Relaxed point defects in Bi2SnSe4 (R-3m)

Each is one defect in a periodic cell, named by the atoms that it adds and removes. Nearby atoms may have rearranged, and its site needn't be the most stable one. Unless it was free, the lattice is the bulk crystal's, which may come from another functional.

Br in place of one Se atom (Bi32BrSe63Sn16, charge +1), relaxed in r2SCAN+rVV10:
112
Lattice="8.3352 -4.8124 -13.233 0 9.6247 -13.233 8.3352 4.8124 13.233" pbc="T T T"
Br 8.335 4.806 -21.181
Se 8.342 2.41 -18.495
Se 6.258 6.025 -18.496
Se 10.429 6.025 -18.499
Bi 8.345 -0.004 -16.95
Bi 6.246 3.602 -16.971
Bi 10.444 3.601 -16.974
Bi 4.173 7.224 -16.952
Bi 8.346 7.237 -16.972
Bi 12.517 7.222 -16.95
Se 8.332 -2.401 -15.006
Se 6.25 1.214 -15.002
Se 10.413 1.216 -15.003
Se 4.173 4.817 -15.002
Se 8.334 4.82 -14.98
Se 12.492 4.819 -15.001
Se 2.079 8.431 -15.007
Se 6.256 8.424 -15.002
Se 10.414 8.422 -15.002
Se 14.586 8.428 -15.006
Sn 8.334 2.432 -13.273
Sn 6.27 6.008 -13.272
Sn 10.396 6.004 -13.274
Se 6.259 3.61 -11.481
Se 10.415 3.61 -11.485
Se 8.337 7.211 -11.481
Se 8.337 -0.017 -11.435
Se 4.156 7.225 -11.434
Se 12.521 7.225 -11.431
Bi 8.327 -2.251 -9.635
Bi 2.204 8.349 -9.635
Bi 14.446 8.346 -9.635
Bi 6.22 1.233 -9.509
Bi 10.432 1.233 -9.509
Bi 4.172 4.783 -9.511
Bi 8.325 4.815 -9.522
Bi 12.481 4.78 -9.508
Bi 6.277 8.428 -9.511
Bi 10.375 8.429 -9.507
Se 6.253 -1.185 -7.99
Se 10.403 -1.186 -7.994
Se 8.328 2.41 -7.966
Se 2.096 6.008 -7.992
Se 6.25 6.008 -7.965
Se 10.405 6.005 -7.965
Se 14.556 6.005 -7.99
Se 4.172 9.602 -7.994
Se 12.481 9.603 -7.988
Se 4.154 2.4 -7.942
Se 12.498 2.399 -7.941
Se 8.326 9.625 -7.939
Se 4.178 0.006 -5.277
Se 8.344 0.008 -5.289
Se 12.509 0.007 -5.274
Se 2.09 3.621 -5.277
Se 6.257 3.617 -5.276
Se 10.428 3.615 -5.277
Se 14.594 3.62 -5.275
Se 4.178 7.227 -5.29
Se 8.344 7.229 -5.276
Se 12.513 7.228 -5.289
Se 6.258 10.835 -5.275
Se 10.432 10.836 -5.277
Bi 2.088 1.203 -3.729
Bi 6.264 1.204 -3.729
Bi 10.426 1.204 -3.729
Bi 14.602 1.2 -3.727
Bi 4.177 4.816 -3.73
Bi 8.345 4.813 -3.717
Bi 12.511 4.816 -3.729
Bi 6.26 8.42 -3.73
Bi 10.432 8.421 -3.729
Bi 8.345 12.039 -3.729
Se 4.166 2.412 -1.773
Se 8.333 2.412 -1.774
Se 12.5 2.413 -1.772
Se 6.248 6.021 -1.775
Se 10.417 6.022 -1.775
Se 8.335 9.63 -1.773
Sn 0.001 0.002 -0.004
Sn 4.173 0.027 -0.027
Sn 8.337 0.011 -0.001
Sn 12.501 0.026 -0.027
Sn 2.107 3.603 -0.029
Sn 6.259 3.616 0.002
Sn 10.412 3.616 0.002
Sn 14.563 3.601 -0.027
Sn 4.173 7.215 -0.003
Sn 8.334 7.211 0.001
Sn 12.494 7.216 -0.001
Sn 6.271 10.812 -0.031
Sn 10.401 10.814 -0.029
Se 2.093 1.206 1.753
Se 6.254 1.204 1.77
Se 10.422 1.203 1.77
Se 14.583 1.201 1.76
Se 4.173 4.809 1.769
Se 8.338 4.81 1.784
Se 12.503 4.808 1.77
Se 6.256 8.415 1.769
Se 10.418 8.418 1.769
Se 8.335 12.02 1.756
Bi 4.16 2.41 3.698
Bi 8.327 2.413 3.719
Bi 12.491 2.411 3.701
Bi 6.246 6.015 3.718
Bi 10.405 6.017 3.718
Bi 8.323 9.623 3.699
Se 6.242 3.603 5.266
Se 10.412 3.607 5.267
Se 8.327 7.214 5.267
Se 8.344 4.821 7.948

Br in place of one Se atom (Bi14BrSe27Sn7, charge +1), relaxed in HSE06:
49
Lattice="-10.419 3.6093 0 -2.0838 10.8278 0 0 -4.8124 -13.233" pbc="T T T"
Sn -2.085 6.015 -13.218
Se -8.335 0.008 -11.474
Se -4.171 -0.007 -11.45
Se -2.084 3.607 -11.471
Se -4.174 7.219 -11.464
Se -10.419 3.58 -11.423
Se -6.239 3.621 -11.426
Se -8.359 7.231 -11.415
Bi -10.424 1.375 -9.633
Bi -4.313 4.739 -9.637
Bi -10.281 8.348 -9.637
Bi -6.277 1.166 -9.515
Bi -2.117 1.243 -9.524
Bi -8.34 4.817 -9.489
Bi -6.213 8.432 -9.52
Se -2.053 -1.159 -8.006
Se -8.343 2.415 -7.995
Se -4.196 2.414 -8.009
Se -10.402 6.038 -8.006
Se -6.239 6.008 -8.001
Br -2.075 6.019 -7.984
Se -8.31 9.6 -8.003
Se -4.183 -0.009 -5.232
Se -10.437 3.608 -5.229
Se -6.27 3.598 -5.231
Se -2.1 3.593 -5.217
Se -8.355 7.204 -5.235
Se -4.189 7.209 -5.224
Se -10.433 10.821 -5.221
Bi -6.254 1.195 -3.709
Bi -2.089 1.195 -3.709
Bi -8.343 4.813 -3.724
Bi -4.178 4.804 -3.717
Bi -10.422 8.412 -3.704
Bi -6.257 8.417 -3.712
Bi -2.081 8.411 -3.718
Se -4.166 2.409 -1.756
Se -6.26 6.016 -1.758
Se -2.085 6.026 -1.76
Se -8.339 9.628 -1.761
Se -8.344 2.39 -1.745
Se -10.411 6.023 -1.749
Se -4.191 9.629 -1.745
Sn -8.356 7.194 -0.06
Sn -6.217 10.828 -0.065
Sn -10.442 10.864 -0.062
Sn -6.25 3.642 -0.012
Sn -2.114 3.598 -0.005
Sn -4.151 7.197 -0.011

Br in place of one Se atom (Bi14BrSe27Sn7, atomic moments summing to 0.6 μB), relaxed in HSE06:
49
Lattice="-10.419 3.6093 0 -2.0838 10.8278 0 0 -4.8124 -13.233" pbc="T T T"
Sn -2.087 6.012 -13.228
Se -8.33 0.005 -11.501
Se -4.166 -0.006 -11.473
Se -2.077 3.605 -11.49
Se -4.162 7.21 -11.487
Se -10.421 3.577 -11.433
Se -6.237 3.619 -11.447
Se -8.349 7.223 -11.429
Bi -10.402 1.369 -9.656
Bi -4.298 4.733 -9.671
Bi -10.274 8.36 -9.663
Bi -6.259 1.172 -9.54
Bi -2.093 1.24 -9.546
Bi -8.324 4.824 -9.516
Bi -6.201 8.431 -9.545
Se -2.04 -1.162 -8.036
Se -8.333 2.412 -8.025
Se -4.19 2.414 -8.038
Se -10.395 6.048 -8.037
Se -6.227 6.011 -8.032
Br -2.086 6.008 -8.003
Se -8.301 9.603 -8.033
Se -4.187 -0.021 -5.22
Se -10.441 3.597 -5.22
Se -6.275 3.595 -5.223
Se -2.109 3.585 -5.202
Se -8.361 7.192 -5.221
Se -4.193 7.2 -5.213
Se -10.439 10.813 -5.207
Bi -6.266 1.192 -3.707
Bi -2.102 1.183 -3.705
Bi -8.354 4.802 -3.715
Bi -4.188 4.8 -3.71
Bi -10.435 8.408 -3.696
Bi -6.272 8.408 -3.705
Bi -2.098 8.406 -3.707
Se -4.168 2.405 -1.761
Se -6.269 6.01 -1.751
Se -2.087 6.023 -1.76
Se -8.343 9.626 -1.766
Se -8.344 2.377 -1.745
Se -10.414 6.019 -1.749
Se -4.198 9.623 -1.745
Sn -8.358 7.188 -0.074
Sn -6.222 10.83 -0.077
Sn -10.435 10.857 -0.073
Sn -6.245 3.633 -0.02
Sn -2.109 3.596 -0.012
Sn -4.155 7.195 -0.014

Ru in place of one Bi atom (Bi13RuSe28Sn7, charge -1), loosely relaxed in r2SCAN+rVV10:
49
Lattice="-10.419 3.6093 0 -2.0838 10.8278 0 0 -4.8124 -13.233" pbc="T T T"
Sn -6.247 -1.187 -13.202
Sn -2.097 -1.195 -13.162
Sn -8.321 2.406 -13.221
Sn -4.164 2.411 -13.159
Sn -10.418 6.019 -13.152
Sn -6.264 6.009 -13.195
Se -8.335 0.018 -11.523
Se -6.27 3.606 -11.481
Se -8.33 7.223 -11.495
Se -4.146 7.214 -11.477
Se -3.99 0.1 -11.343
Se -2.077 3.377 -11.279
Se -10.606 3.734 -11.301
Ru -2.076 1.216 -9.788
Bi -6.187 1.2 -9.498
Bi -10.44 1.284 -9.528
Bi -8.383 4.837 -9.475
Bi -4.137 4.775 -9.5
Bi -10.472 8.4 -9.514
Bi -6.21 8.454 -9.475
Se -2.053 -0.788 -8.295
Se -3.815 2.221 -8.292
Se -10.766 5.852 -8.292
Se -8.304 2.436 -7.956
Se -2.106 6.024 -7.962
Se -8.315 9.604 -7.961
Se -6.234 6.043 -7.909
Se -4.165 -0.018 -5.288
Se -6.248 3.587 -5.268
Se -2.119 3.59 -5.261
Se -8.382 7.213 -5.265
Se -10.423 3.591 -5.24
Se -4.179 7.232 -5.249
Se -10.443 10.805 -5.24
Bi -6.24 1.202 -3.704
Bi -2.091 1.174 -3.699
Bi -8.339 4.803 -3.708
Bi -4.152 4.795 -3.684
Bi -10.439 8.424 -3.694
Bi -6.267 8.434 -3.711
Bi -2.103 8.402 -3.661
Se -4.168 2.425 -1.754
Se -8.353 9.628 -1.753
Se -4.173 9.626 -1.765
Se -8.289 2.436 -1.738
Se -10.425 5.959 -1.724
Se -6.27 6.042 -1.697
Se -2.091 6.009 -1.745
Sn -10.398 3.62 -0.009

Ru in place of one Bi atom (Bi13RuSe28Sn7, charge +1, atomic moments summing to 1.7 μB), loosely relaxed in r2SCAN+rVV10:
49
Lattice="-10.419 3.6093 0 -2.0838 10.8278 0 0 -4.8124 -13.233" pbc="T T T"
Sn -6.268 -1.207 -13.228
Sn -2.097 -1.199 -13.199
Sn -4.158 2.426 -13.198
Sn -10.42 6.025 -13.179
Sn -6.263 6.01 -13.201
Se -8.313 0.01 -11.469
Se -6.248 3.598 -11.456
Se -8.361 7.225 -11.479
Se -4.156 7.218 -11.462
Se -3.955 0.136 -11.319
Se -2.058 3.369 -11.296
Se -10.673 3.775 -11.28
Ru -2.089 1.211 -9.829
Bi -10.433 1.24 -9.51
Bi -6.199 1.185 -9.494
Bi -8.372 4.826 -9.506
Bi -4.138 4.792 -9.526
Bi -10.455 8.401 -9.514
Bi -6.239 8.459 -9.502
Se -2.074 -0.802 -8.294
Se -3.817 2.234 -8.255
Se -10.75 5.831 -8.277
Se -8.3 2.427 -7.973
Se -2.112 6.054 -7.955
Se -8.33 9.594 -7.95
Se -6.235 6.025 -7.948
Se -4.169 -0.009 -5.281
Se -6.254 3.585 -5.263
Se -2.108 3.597 -5.264
Se -8.375 7.194 -5.271
Se -10.421 3.577 -5.232
Se -4.183 7.237 -5.245
Se -10.427 10.811 -5.238
Bi -6.24 1.197 -3.71
Bi -2.093 1.179 -3.703
Bi -8.334 4.799 -3.729
Bi -4.144 4.799 -3.703
Bi -10.438 8.425 -3.71
Bi -6.275 8.434 -3.721
Bi -2.101 8.406 -3.679
Se -8.291 2.436 -1.702
Se -4.149 2.433 -1.725
Se -10.437 5.981 -1.68
Se -6.271 6.044 -1.681
Se -2.086 5.981 -1.725
Se -8.35 9.624 -1.723
Se -4.169 9.631 -1.746
Sn -10.412 3.648 -0.016
Sn -8.278 7.215 -0.015

Ru in place of one Bi atom (Bi13RuSe28Sn7, charge +3, atomic moments summing to 1.6 μB), loosely relaxed in r2SCAN+rVV10:
49
Lattice="-10.419 3.6093 0 -2.0838 10.8278 0 0 -4.8124 -13.233" pbc="T T T"
Sn -6.261 -1.219 -13.192
Sn -2.094 -1.21 -13.227
Sn -10.427 -1.141 -13.213
Sn -8.286 2.37 -13.201
Sn -4.174 2.427 -13.223
Sn -10.418 6.002 -13.193
Sn -6.25 6.018 -13.187
Se -8.322 0 -11.454
Se -6.197 3.577 -11.485
Se -8.453 7.177 -11.536
Se -4.155 7.252 -11.466
Se -2.028 3.296 -11.375
Se -10.697 3.852 -11.366
Se -3.906 0.219 -11.344
Ru -2.068 1.254 -9.959
Bi -10.431 1.207 -9.465
Bi -6.198 1.217 -9.477
Bi -8.383 4.816 -9.485
Bi -4.154 4.801 -9.492
Bi -10.417 8.416 -9.47
Bi -6.204 8.47 -9.493
Se -2.103 -0.811 -8.314
Se -3.814 2.255 -8.299
Se -10.727 5.83 -8.288
Se -8.288 2.439 -7.958
Se -6.215 6.055 -7.974
Se -2.105 6.074 -7.935
Se -8.328 9.587 -7.947
Se -4.176 -0.032 -5.286
Se -6.237 3.593 -5.253
Se -2.144 3.603 -5.265
Se -8.378 7.152 -5.28
Se -10.408 3.573 -5.236
Se -4.193 7.261 -5.237
Se -10.426 10.801 -5.236
Bi -8.353 4.816 -3.778
Bi -6.239 1.176 -3.713
Bi -2.109 1.19 -3.731
Bi -4.169 4.78 -3.712
Bi -10.452 8.421 -3.726
Bi -6.242 8.428 -3.733
Bi -2.102 8.414 -3.69
Se -4.123 2.448 -1.727
Se -10.446 5.944 -1.664
Se -2.037 6.02 -1.685
Se -4.197 9.582 -1.723
Se -8.255 2.299 -1.576
Se -6.268 6.084 -1.622
Se -8.465 9.683 -1.636

Ru in place of one Bi atom (Bi13RuSe28Sn7, atomic moments summing to 0.9 μB), loosely relaxed in r2SCAN+rVV10:
49
Lattice="-10.419 3.6093 0 -2.0838 10.8278 0 0 -4.8124 -13.233" pbc="T T T"
Sn -6.256 -1.199 -13.227
Sn -2.103 -1.194 -13.174
Sn -4.157 2.411 -13.174
Sn -10.418 6.018 -13.171
Sn -6.266 6.005 -13.213
Se -8.333 0.015 -11.5
Se -6.257 3.598 -11.475
Se -8.344 7.219 -11.495
Se -4.155 7.215 -11.476
Se -3.98 0.109 -11.319
Se -2.056 3.36 -11.276
Se -10.64 3.767 -11.28
Ru -2.085 1.226 -9.785
Bi -6.199 1.188 -9.504
Bi -10.429 1.271 -9.523
Bi -8.379 4.825 -9.5
Bi -4.14 4.81 -9.53
Bi -10.46 8.404 -9.519
Bi -6.236 8.456 -9.504
Se -2.08 -0.808 -8.302
Se -3.826 2.248 -8.287
Se -10.74 5.853 -8.281
Se -8.312 2.427 -7.956
Se -2.106 6.057 -7.97
Se -8.32 9.6 -7.952
Se -6.213 6.025 -7.935
Se -4.161 -0.013 -5.296
Se -6.248 3.585 -5.278
Se -2.115 3.596 -5.273
Se -8.375 7.205 -5.278
Se -4.179 7.231 -5.252
Se -10.423 3.587 -5.244
Se -10.438 10.81 -5.25
Bi -6.237 1.203 -3.725
Bi -2.088 1.175 -3.708
Bi -8.338 4.803 -3.727
Bi -4.145 4.792 -3.705
Bi -10.438 8.432 -3.717
Bi -6.27 8.435 -3.729
Bi -2.105 8.4 -3.673
Se -2.088 6 -1.75
Se -4.169 9.631 -1.768
Se -8.284 2.439 -1.733
Se -4.166 2.425 -1.749
Se -10.422 5.962 -1.718
Se -6.272 6.047 -1.693
Se -8.349 9.621 -1.749
Sn -10.402 3.646 -0.04
Sn -8.293 7.214 -0.017

Ru in place of one Bi atom (Bi13RuSe28Sn7, charge +2, atomic moments summing to 2.4 μB), loosely relaxed in r2SCAN+rVV10:
49
Lattice="-10.419 3.6093 0 -2.0838 10.8278 0 0 -4.8124 -13.233" pbc="T T T"
Sn -6.276 -1.224 -13.216
Sn -2.092 -1.204 -13.216
Sn -4.165 2.421 -13.214
Sn -10.391 6.014 -13.199
Sn -6.258 6.015 -13.189
Se -8.319 -0.001 -11.461
Se -6.234 3.589 -11.473
Se -8.365 7.221 -11.479
Se -4.156 7.229 -11.459
Se -3.919 0.196 -11.328
Se -2.077 3.329 -11.342
Se -10.687 3.79 -11.314
Ru -2.093 1.237 -9.908
Bi -10.446 1.237 -9.508
Bi -6.215 1.206 -9.497
Bi -8.383 4.819 -9.508
Bi -4.136 4.783 -9.514
Bi -10.443 8.403 -9.495
Bi -6.223 8.452 -9.496
Se -2.079 -0.793 -8.296
Se -3.815 2.227 -8.277
Se -10.752 5.817 -8.28
Se -8.292 2.433 -7.97
Se -6.238 6.047 -7.966
Se -2.109 6.062 -7.96
Se -8.355 9.59 -7.96
Se -4.17 -0.016 -5.282
Se -6.244 3.596 -5.253
Se -2.121 3.589 -5.258
Se -8.382 7.185 -5.262
Se -10.414 3.578 -5.23
Se -4.18 7.237 -5.241
Se -10.425 10.806 -5.235
Bi -6.235 1.191 -3.709
Bi -2.097 1.192 -3.714
Bi -8.336 4.794 -3.738
Bi -4.148 4.798 -3.695
Bi -10.432 8.426 -3.711
Bi -6.263 8.437 -3.716
Bi -2.1 8.404 -3.681
Se -8.28 2.418 -1.672
Se -4.138 2.429 -1.715
Se -10.45 5.974 -1.664
Se -2.087 6.005 -1.691
Se -8.364 9.63 -1.709
Se -4.177 9.582 -1.709
Se -6.264 6.066 -1.647
Sn -10.412 3.658 -0.005
Sn -8.282 7.21 0

Ru in place of one Bi atom (Bi13RuSe28Sn7, charge +3, atomic moments summing to 1.6 μB), loosely relaxed in HSE06:
49
Lattice="-10.419 3.6093 0 -2.0838 10.8278 0 0 -4.8124 -13.233" pbc="T T T"
Sn -6.271 -1.226 -13.184
Sn -2.106 -1.217 -13.224
Sn -10.425 -1.117 -13.204
Sn -8.281 2.351 -13.193
Sn -4.182 2.427 -13.208
Sn -10.426 5.997 -13.185
Sn -6.24 6.012 -13.183
Se -8.49 7.151 -11.591
Se -8.315 -0.001 -11.48
Se -6.185 3.579 -11.504
Se -4.152 7.254 -11.481
Se -1.999 3.259 -11.438
Se -10.698 3.897 -11.424
Se -3.899 0.248 -11.345
Ru -2.06 1.248 -10.025
Bi -10.437 1.194 -9.505
Bi -6.183 1.231 -9.505
Bi -8.405 4.813 -9.52
Bi -4.157 4.791 -9.521
Bi -10.415 8.41 -9.509
Bi -6.189 8.483 -9.536
Se -2.099 -0.808 -8.393
Se -3.793 2.254 -8.373
Se -10.736 5.833 -8.358
Se -6.214 6.06 -8.058
Se -8.296 2.447 -8.027
Se -2.103 6.068 -8.003
Se -8.315 9.591 -8.027
Se -4.182 -0.041 -5.214
Se -10.4 3.589 -5.175
Se -6.241 3.601 -5.169
Se -2.156 3.602 -5.192
Se -8.376 7.157 -5.197
Se -4.183 7.259 -5.172
Se -10.429 10.795 -5.183
Bi -6.246 1.162 -3.664
Bi -2.114 1.189 -3.686
Bi -8.366 4.841 -3.737
Bi -4.176 4.76 -3.67
Bi -10.462 8.437 -3.684
Bi -6.209 8.419 -3.686
Bi -2.1 8.417 -3.658
Se -4.131 2.44 -1.738
Se -10.447 5.949 -1.659
Se -4.191 9.566 -1.714
Se -6.262 6.091 -1.595
Se -2.004 6.06 -1.642
Se -8.515 9.709 -1.581
Se -10.342 13.059 -1.507

Ru in place of one Bi atom (Bi13RuSe28Sn7, charge +2, atomic moments summing to 2.4 μB), loosely relaxed in HSE06:
49
Lattice="-10.419 3.6093 0 -2.0838 10.8278 0 0 -4.8124 -13.233" pbc="T T T"
Sn -6.287 -1.226 -13.212
Sn -2.098 -1.202 -13.222
Sn -4.153 2.415 -13.204
Sn -10.396 6.01 -13.197
Sn -6.254 6.017 -13.188
Se -8.321 0.005 -11.475
Se -6.21 3.579 -11.496
Se -8.38 7.211 -11.501
Se -4.156 7.236 -11.468
Se -3.902 0.221 -11.335
Se -2.083 3.296 -11.347
Se -10.708 3.801 -11.319
Ru -2.094 1.234 -9.951
Bi -10.462 1.236 -9.524
Bi -6.209 1.213 -9.519
Bi -8.396 4.824 -9.528
Bi -4.133 4.776 -9.528
Bi -10.432 8.404 -9.52
Bi -6.219 8.445 -9.519
Se -2.099 -0.81 -8.363
Se -3.815 2.232 -8.336
Se -10.737 5.834 -8.349
Se -8.299 2.435 -8.033
Se -6.233 6.044 -8.022
Se -2.107 6.053 -8.012
Se -8.345 9.592 -8.014
Se -4.175 -0.018 -5.217
Se -10.402 3.584 -5.165
Se -6.262 3.604 -5.194
Se -2.127 3.591 -5.196
Se -8.373 7.195 -5.191
Se -4.177 7.23 -5.185
Se -10.426 10.794 -5.185
Bi -6.237 1.19 -3.684
Bi -2.103 1.198 -3.688
Bi -8.338 4.801 -3.713
Bi -4.15 4.787 -3.675
Bi -10.427 8.434 -3.684
Bi -6.247 8.439 -3.683
Bi -2.108 8.399 -3.665
Se -8.266 2.405 -1.651
Se -4.133 2.43 -1.728
Se -10.455 5.966 -1.656
Se -2.102 6.018 -1.693
Se -8.377 9.646 -1.707
Se -4.174 9.55 -1.698
Se -6.247 6.092 -1.62
Sn -10.407 3.67 -0.001
Sn -8.279 7.204 0.001

Ru in place of one Bi atom (Bi13RuSe28Sn7, charge +1, atomic moments summing to 1.7 μB), loosely relaxed in HSE06:
49
Lattice="-10.419 3.6093 0 -2.0838 10.8278 0 0 -4.8124 -13.233" pbc="T T T"
Sn -6.276 -1.209 -13.228
Sn -2.099 -1.198 -13.202
Sn -4.163 2.422 -13.198
Sn -10.416 6.026 -13.181
Sn -6.262 6.012 -13.199
Se -8.317 0.007 -11.467
Se -6.25 3.602 -11.462
Se -8.363 7.224 -11.477
Se -4.152 7.217 -11.465
Se -3.943 0.143 -11.309
Se -2.064 3.35 -11.291
Se -10.677 3.781 -11.279
Ru -2.081 1.202 -9.854
Bi -10.435 1.245 -9.532
Bi -6.2 1.191 -9.519
Bi -8.375 4.824 -9.522
Bi -4.138 4.799 -9.547
Bi -10.46 8.393 -9.535
Bi -6.24 8.461 -9.528
Se -2.084 -0.82 -8.341
Se -3.82 2.239 -8.327
Se -10.736 5.838 -8.321
Se -8.302 2.423 -8.022
Se -6.235 6.032 -8.003
Se -2.108 6.058 -8.009
Se -8.327 9.598 -8.009
Se -4.174 -0.01 -5.224
Se -10.416 3.575 -5.17
Se -6.264 3.591 -5.206
Se -2.109 3.604 -5.206
Se -8.367 7.202 -5.211
Se -4.18 7.224 -5.191
Se -10.428 10.806 -5.191
Bi -6.242 1.199 -3.691
Bi -2.096 1.178 -3.68
Bi -8.335 4.805 -3.707
Bi -4.14 4.789 -3.682
Bi -10.434 8.433 -3.687
Bi -6.266 8.436 -3.697
Bi -2.109 8.399 -3.662
Se -8.283 2.434 -1.698
Se -4.147 2.437 -1.729
Se -10.438 5.972 -1.68
Se -6.277 6.05 -1.678
Se -2.089 5.984 -1.728
Se -8.348 9.626 -1.725
Se -4.171 9.63 -1.75
Sn -10.411 3.655 -0.019
Sn -8.272 7.208 -0.023

Ru in place of one Bi atom (Bi13RuSe28Sn7, atomic moments summing to 0.9 μB), loosely relaxed in HSE06:
49
Lattice="-10.419 3.6093 0 -2.0838 10.8278 0 0 -4.8124 -13.233" pbc="T T T"
Sn -6.263 -1.199 -13.229
Sn -2.104 -1.196 -13.175
Sn -4.165 2.41 -13.178
Sn -10.411 6.022 -13.172
Sn -6.266 6.009 -13.213
Se -8.333 0.013 -11.493
Se -6.258 3.603 -11.474
Se -8.342 7.223 -11.489
Se -4.154 7.214 -11.476
Se -3.981 0.117 -11.323
Se -2.059 3.359 -11.288
Se -10.634 3.764 -11.301
Ru -2.073 1.22 -9.815
Bi -6.197 1.191 -9.524
Bi -10.434 1.281 -9.542
Bi -8.394 4.822 -9.514
Bi -4.135 4.806 -9.537
Bi -10.47 8.394 -9.536
Bi -6.227 8.465 -9.519
Se -2.083 -0.821 -8.336
Se -3.84 2.238 -8.346
Se -10.729 5.865 -8.316
Se -8.312 2.423 -8.009
Se -6.221 6.033 -7.994
Se -2.101 6.06 -8.022
Se -8.315 9.605 -8.011
Se -4.175 -0.017 -5.236
Se -10.415 3.583 -5.181
Se -6.261 3.587 -5.221
Se -2.113 3.605 -5.205
Se -8.366 7.214 -5.214
Se -4.18 7.216 -5.199
Se -10.435 10.807 -5.2
Bi -6.237 1.205 -3.702
Bi -2.09 1.171 -3.693
Bi -8.339 4.808 -3.71
Bi -4.145 4.786 -3.687
Bi -10.432 8.437 -3.697
Bi -6.262 8.435 -3.707
Bi -2.112 8.393 -3.661
Se -4.165 2.428 -1.753
Se -2.088 6.001 -1.753
Se -8.343 9.617 -1.754
Se -4.169 9.632 -1.77
Se -8.287 2.444 -1.738
Se -10.421 5.958 -1.723
Se -6.276 6.047 -1.699
Sn -10.4 3.654 -0.041
Sn -8.283 7.204 -0.023

Ru in place of one Bi atom (Bi13RuSe28Sn7, charge -1), relaxed in HSE06:
49
Lattice="-10.419 3.6093 0 -2.0838 10.8278 0 0 -4.8124 -13.233" pbc="T T T"
Sn -6.258 -1.188 -13.202
Sn -2.096 -1.186 -13.151
Sn -8.307 2.394 -13.219
Sn -4.159 2.405 -13.153
Sn -6.264 6.011 -13.19
Sn -10.421 6.014 -13.145
Se -8.336 0.011 -11.534
Se -6.258 3.605 -11.489
Se -8.343 7.217 -11.501
Se -4.147 7.225 -11.487
Se -3.998 0.104 -11.35
Se -2.074 3.385 -11.293
Se -10.597 3.735 -11.308
Ru -2.078 1.215 -9.821
Bi -6.182 1.197 -9.522
Bi -10.449 1.291 -9.542
Bi -8.389 4.841 -9.496
Bi -4.135 4.761 -9.515
Bi -10.48 8.384 -9.534
Bi -6.21 8.458 -9.5
Se -2.069 -0.826 -8.339
Se -3.852 2.229 -8.336
Se -10.733 5.86 -8.337
Se -8.31 2.441 -8.005
Se -6.233 6.05 -7.962
Se -2.106 6.013 -8.011
Se -8.305 9.612 -8.01
Se -4.177 -0.018 -5.229
Se -10.419 3.587 -5.183
Se -6.258 3.589 -5.212
Se -2.112 3.603 -5.204
Se -8.37 7.221 -5.206
Se -4.182 7.219 -5.198
Se -10.438 10.804 -5.193
Bi -6.239 1.205 -3.674
Bi -2.091 1.174 -3.676
Bi -8.342 4.807 -3.685
Bi -4.148 4.788 -3.664
Bi -10.431 8.436 -3.672
Bi -6.261 8.437 -3.681
Bi -2.11 8.394 -3.647
Se -4.162 2.424 -1.761
Se -2.091 6.012 -1.754
Se -8.346 9.63 -1.754
Se -4.174 9.631 -1.775
Se -8.291 2.438 -1.738
Se -10.42 5.957 -1.725
Se -6.274 6.043 -1.698
Sn -10.396 3.637 -0.012

V in place of one Sn atom (Bi14Se28Sn6V, charge +3, atomic moments summing to 1.8 μB), loosely relaxed in r2SCAN+rVV10:
49
Lattice="-10.419 3.6093 0 -2.0838 10.8278 0 0 -4.8124 -13.233" pbc="T T T"
Sn -6.287 -1.197 -13.231
Sn -4.158 2.439 -13.223
Se -8.556 -0.129 -11.729
Se -2.094 3.831 -11.721
Se -3.956 7.067 -11.747
Se -4.174 0.032 -11.518
Se -10.394 3.604 -11.517
Se -6.25 3.598 -11.503
Se -8.296 7.221 -11.533
Bi -10.386 1.186 -9.562
Bi -4.143 4.833 -9.582
Bi -10.437 8.387 -9.557
Bi -6.283 8.408 -9.552
Bi -6.209 1.214 -9.545
Bi -2.062 1.153 -9.546
Bi -8.33 4.804 -9.529
Se -2.055 -1.165 -8.025
Se -8.337 2.387 -8.003
Se -4.183 2.404 -8.028
Se -10.416 6.03 -7.985
Se -6.199 6.031 -7.999
Se -2.053 6.019 -7.993
Se -8.299 9.58 -8.032
Se -10.442 3.6 -5.251
Se -2.08 3.588 -5.257
Se -4.199 0.04 -5.213
Se -6.297 3.588 -5.245
Se -8.315 7.217 -5.215
Se -4.16 7.233 -5.241
Se -10.443 10.784 -5.217
Bi -6.215 1.21 -3.69
Bi -2.06 1.233 -3.684
Bi -8.355 4.784 -3.661
Bi -4.169 4.816 -3.715
Bi -6.288 8.406 -3.702
Bi -2.106 8.434 -3.681
Bi -10.438 8.464 -3.694
Se -4.199 2.395 -1.712
Se -6.245 6.021 -1.741
Se -2.103 6.015 -1.725
Se -8.323 9.591 -1.722
Se -8.541 2.552 -1.498
Se -10.406 5.794 -1.527
Se -3.94 9.75 -1.509
Sn -2.062 3.584 -0.014
Sn -8.34 7.179 -0.017
Sn -10.435 10.849 0.001
Sn -6.21 10.818 -0.012
V -2.086 10.822 -0.004
